Relaxed structures: P-3m1 Zr5Te6(10-11) on Fm-3m Au(110)

1 cell of Zr5Te6(10-11) on 12 of Au(110), with [1-210] along [1-10]; the film is strained by −0.8% and −1.2% in the plane and +0.8% along its normal. The learned potential PET-MAD placed the film on the substrate, for up to three pairs of terminations. DFT then relaxed up to 6 Å on each side of the interface, with the rest of the substrate held and the rest of the film rigid, and the same atoms of each slab alone.

The interface (96 Au, 36 Te and 30 Zr atoms), relaxed in r2SCAN+rVV10:
162
Lattice="-11.6294 0 0 -5.8147 -12.3348 0 0 0 38.4" pbc="T T F"
Au -15.984 -10.282 7.532
Au -13.077 -10.282 7.532
Au -10.17 -10.282 7.532
Au -7.262 -10.282 7.532
Au -13.077 -6.171 7.532
Au -10.17 -6.171 7.532
Au -7.262 -6.171 7.532
Au -4.355 -6.171 7.532
Au -10.17 -2.059 7.532
Au -7.262 -2.059 7.532
Au -4.355 -2.059 7.532
Au -1.448 -2.059 7.532
Au -14.532 -8.227 8.791
Au -11.625 -8.227 8.791
Au -8.717 -8.227 8.791
Au -5.81 -8.227 8.791
Au -11.625 -4.115 8.791
Au -8.717 -4.115 8.791
Au -5.81 -4.115 8.791
Au -2.903 -4.115 8.791
Au -11.625 -0.004 8.791
Au -8.717 -0.004 8.791
Au -5.81 -0.004 8.791
Au -2.903 -0.004 8.791
Au -15.986 -10.28 10.375
Au -13.079 -10.28 10.375
Au -10.172 -10.28 10.375
Au -7.264 -10.28 10.375
Au -13.079 -6.169 10.375
Au -10.172 -6.169 10.375
Au -7.264 -6.169 10.375
Au -4.357 -6.169 10.375
Au -10.172 -2.057 10.375
Au -7.264 -2.057 10.375
Au -4.357 -2.057 10.375
Au -1.45 -2.057 10.375
Au -14.535 -8.223 11.789
Au -11.628 -8.223 11.789
Au -8.72 -8.223 11.789
Au -5.813 -8.223 11.789
Au -11.628 -4.111 11.789
Au -8.72 -4.111 11.789
Au -5.813 -4.111 11.789
Au -2.906 -4.111 11.789
Au -8.72 0.001 11.789
Au -5.813 0.001 11.789
Au -2.906 0.001 11.789
Au 0.002 0.001 11.789
Au -13.093 -10.242 13.223
Au -7.255 -6.156 13.247
Au -4.353 -6.149 13.243
Au -10.171 -2.096 13.24
Au -7.277 -2.052 13.235
Au -1.473 -2.101 13.243
Au -16.026 -10.261 13.309
Au -10.156 -10.25 13.253
Au -7.248 -10.276 13.333
Au -13.059 -6.161 13.266
Au -10.19 -6.166 13.258
Au -4.372 -2.068 13.252
Au -14.578 -12.309 14.624
Au -11.633 -12.306 14.633
Au -2.9 -0.048 14.64
Au -14.544 -8.16 14.685
Au -5.816 -8.154 14.721
Au -8.661 -8.148 14.675
Au -11.615 -4.07 14.711
Au -8.685 -4.145 14.681
Au -5.822 -4.104 14.664
Au -2.948 -4.088 14.706
Au -11.678 -0.13 14.655
Au -11.584 -8.204 14.775
Au -13.096 -10.198 16.035
Au -9.696 -10.233 16.096
Au -7.236 -1.986 16.135
Au -5.175 -10.372 16.208
Au -4.357 -6.176 16.198
Au -10.193 -6.136 16.19
Au -13.06 -6.019 16.157
Au -10.113 -2.011 16.168
Au -1.464 -2.007 16.242
Au -7.274 -6.228 16.316
Au -4.363 -1.914 16.253
Au -7.587 -11.677 17.097
Au -7.361 -8.896 17.169
Au -14.869 -11.962 17.351
Au -11.33 -11.917 17.399
Au -15.14 -8.7 17.393
Au -5.785 -4.084 17.439
Au -8.697 -4.08 17.536
Au -11.117 -8.55 17.628
Au -2.911 -3.94 17.587
Au -11.565 -3.912 17.688
Au -9.013 -7.008 18.623
Te -13.392 -7.065 18.738
Au -5.628 -7.117 18.659
Zr -13.032 -10.11 18.854
Au -3.556 -0.726 18.934
Te -11.456 -0.181 18.85
Te -7.314 -0.742 19.179
Zr -9.733 -2.324 19.582
Zr -1.469 -2.331 19.684
Te -7.436 -4.248 20.197
Te -3.739 -4.216 20.262
Zr -11.1 -7.496 20.415
Te -7.503 -9.939 20.454
Te -15.412 -9.969 20.555
Te -11.384 -4.574 20.554
Zr -7.384 -7.017 20.827
Zr -3.742 -7.009 20.797
Te -11.367 -10.241 21.201
Zr -9.078 -12.013 21.486
Zr -17.205 -11.951 21.711
Zr -13.702 -11.918 21.759
Te -5.563 -1.508 22.175
Zr -9.149 -4.618 22.448
Zr -13.624 -4.581 22.491
Zr -5.58 -4.429 22.534
Te -9.53 -1.744 22.516
Te -1.619 -1.713 22.575
Te -13.235 -7.419 22.837
Te -9.456 -7.453 22.917
Te -5.559 -7.28 22.981
Zr -7.302 -9.522 23.288
Zr -15.419 -9.508 23.361
Te -9.459 -11.151 24.367
Te -13.283 -11.129 24.499
Te -5.571 -11.366 24.557
Te -11.381 -4.359 24.561
Zr -7.181 -1.699 24.559
Zr -3.958 -1.693 24.557
Te -7.465 -4.598 24.744
Te -3.671 -4.595 24.742
Zr -13.132 -6.223 25.789
Zr -9.666 -6.246 25.802
Te -15.389 -8.171 26.017
Te -7.388 -8.223 26.037
Te -9.577 -1.643 26.293
Te -1.633 -1.711 26.425
Te -11.47 -8.488 26.534
Zr -11.302 -11.417 26.569
Zr -7.618 -11.066 26.711
Zr -15.231 -11.009 26.716
Te -5.607 -1.933 27.03
Zr -7.972 -3.718 27.421
Zr -11.302 -3.721 27.466
Zr -3.255 -3.793 27.557
Zr -9.16 -8.748 28.13
Te -5.731 -5.56 28.067
Zr -5.46 -8.519 28.262
Zr -13.894 -8.57 28.378
Te -9.362 -5.858 28.675
Te -13.044 -5.782 28.67
Te -5.606 -11.351 28.892
Te -13.276 -11.337 28.889
Te -9.451 -11.443 28.97
Zr -9.456 -1.151 29.005
Zr -1.583 -1.322 29.181
Zr -3.843 -5.694 30.008
Te -3.61 -2.921 30.41
Te -11.155 -2.843 30.455
Te -15.541 -8.415 30.796

The strained slab of P-3m1 Zr5Te6(10-11) alone (36 Te and 30 Zr atoms), relaxed in r2SCAN+rVV10:
66
Lattice="-11.6294 0 0 -5.8147 -12.3348 0 0 0 25.6" pbc="T T F"
Te -12.971 -7.309 6.584
Te -11.582 -0.456 6.88
Te -7.546 -0.436 6.966
Zr -13.098 -10.007 7.374
Zr -9.635 -2.066 8.157
Zr -1.542 -2.225 8.332
Te -7.519 -4.271 8.422
Te -11.316 -4.414 8.486
Te -3.618 -4.337 8.485
Te -7.606 -9.893 8.642
Te -15.547 -9.956 8.677
Zr -14.673 -7.16 8.988
Zr -11.519 -7.255 9.136
Zr -7.765 -6.986 9.255
Te -11.252 -10.231 9.358
Zr -13.737 -11.984 9.823
Zr -17.261 -12.036 9.89
Zr -8.949 -12.04 9.948
Te -5.537 -1.496 10.346
Zr -13.326 -4.793 10.645
Zr -9.359 -4.743 10.664
Te -5.46 -7.282 10.8
Zr -5.64 -4.403 10.758
Te -9.524 -1.736 10.918
Te -1.554 -1.795 11.061
Te -13.214 -7.584 11.39
Te -9.558 -7.546 11.354
Zr -15.455 -9.56 11.542
Zr -7.265 -9.516 11.485
Te -9.439 -11.127 12.636
Te -13.276 -11.152 12.652
Te -5.567 -11.362 12.79
Te -11.376 -4.355 12.794
Zr -7.176 -1.696 12.792
Zr -3.953 -1.69 12.791
Te -7.46 -4.595 12.978
Te -3.667 -4.592 12.976
Zr -13.127 -6.22 14.022
Zr -9.661 -6.242 14.035
Te -15.384 -8.167 14.25
Te -7.384 -8.22 14.271
Te -9.572 -1.64 14.527
Te -1.628 -1.707 14.659
Zr -11.297 -11.414 14.802
Te -11.466 -8.485 14.767
Zr -7.614 -11.063 14.944
Zr -15.226 -11.006 14.949
Te -5.602 -1.93 15.263
Zr -11.297 -3.718 15.699
Zr -7.967 -3.715 15.654
Zr -3.25 -3.79 15.791
Te -5.726 -5.557 16.3
Zr -9.155 -8.744 16.363
Zr -5.455 -8.516 16.495
Zr -13.889 -8.567 16.611
Te -9.358 -5.855 16.908
Te -13.04 -5.779 16.904
Te -13.272 -11.334 17.122
Te -5.602 -11.348 17.125
Te -9.447 -11.439 17.203
Zr -9.451 -1.148 17.238
Zr -1.578 -1.319 17.414
Zr -3.838 -5.69 18.242
Te -3.605 -2.918 18.643
Te -11.151 -2.84 18.688
Te -15.536 -8.412 19.029
